Relaxed structures: P63/mmc MnSb(10-10) on F-43m CuI(110)

1 cell of MnSb(10-10) on 1 of CuI(110), with [1-210] along [1-10]; the film is strained by +3.9% and +2.6% in the plane and −3.5% along its normal. The learned potential PET-MAD placed the film on the substrate, for up to three pairs of terminations. DFT then relaxed up to 6 Å on each side of the interface, with the rest of the substrate held and the rest of the film rigid, and the same atoms of each slab alone.

The interface (9 Cu, 9 I, 8 Mn and 8 Sb atoms), relaxed in r2SCAN+rVV10:
34
Lattice="4.2321 0 0 0 5.9851 0 0 0 44.8" pbc="T T F"
I 2.1 1.431 6.732
Cu 4.214 0.667 7.924
Cu 2.138 2.717 8.915
I 0.013 4.346 9.047
Cu 0.006 5.941 11.048
I 2.12 1.448 11.17
Cu 2.116 2.993 13.244
I 0 4.489 13.244
Cu 0 0 15.36
I 2.116 1.496 15.36
Cu 2.116 2.993 17.476
I 0 4.489 17.476
Cu 4.226 0.005 19.588
I 2.109 1.498 19.596
Cu 2.102 2.998 21.723
I 4.219 4.484 21.681
I 2.099 1.476 23.84
Cu 4.222 5.917 23.9
Sb 4.184 4.251 25.782
Mn 2.067 2.728 26.735
Mn 2.065 5.642 26.866
Sb 4.182 1.176 27.832
Sb 2.064 4.15 29.208
Mn 4.179 2.647 30.271
Mn 4.179 5.674 30.263
Sb 2.063 1.163 31.452
Sb 4.179 4.156 32.6
Mn 2.063 2.659 33.748
Mn 2.063 5.652 33.748
Sb 4.179 1.163 34.897
Sb 2.063 4.156 36.045
Mn 4.179 2.659 37.194
Mn 4.179 5.652 37.194
Sb 2.063 1.163 38.342

The strained slab of P63/mmc MnSb(10-10) alone (8 Mn and 8 Sb atoms), relaxed in r2SCAN+rVV10:
16
Lattice="4.2321 0 0 0 5.9851 0 0 0 25.92" pbc="T T F"
Sb 4.156 4.107 6.636
Mn 2.04 2.687 7.792
Mn 2.04 5.526 7.792
Sb 4.156 1.114 8.737
Sb 2.04 4.106 10.168
Mn 4.156 2.584 11.191
Mn 4.156 5.629 11.191
Sb 2.04 1.114 12.386
Sb 4.156 4.106 13.534
Mn 2.04 2.61 14.683
Mn 2.04 5.603 14.683
Sb 4.156 1.114 15.831
Sb 2.04 4.106 16.979
Mn 4.156 2.61 18.128
Mn 4.156 5.603 18.128
Sb 2.04 1.114 19.276
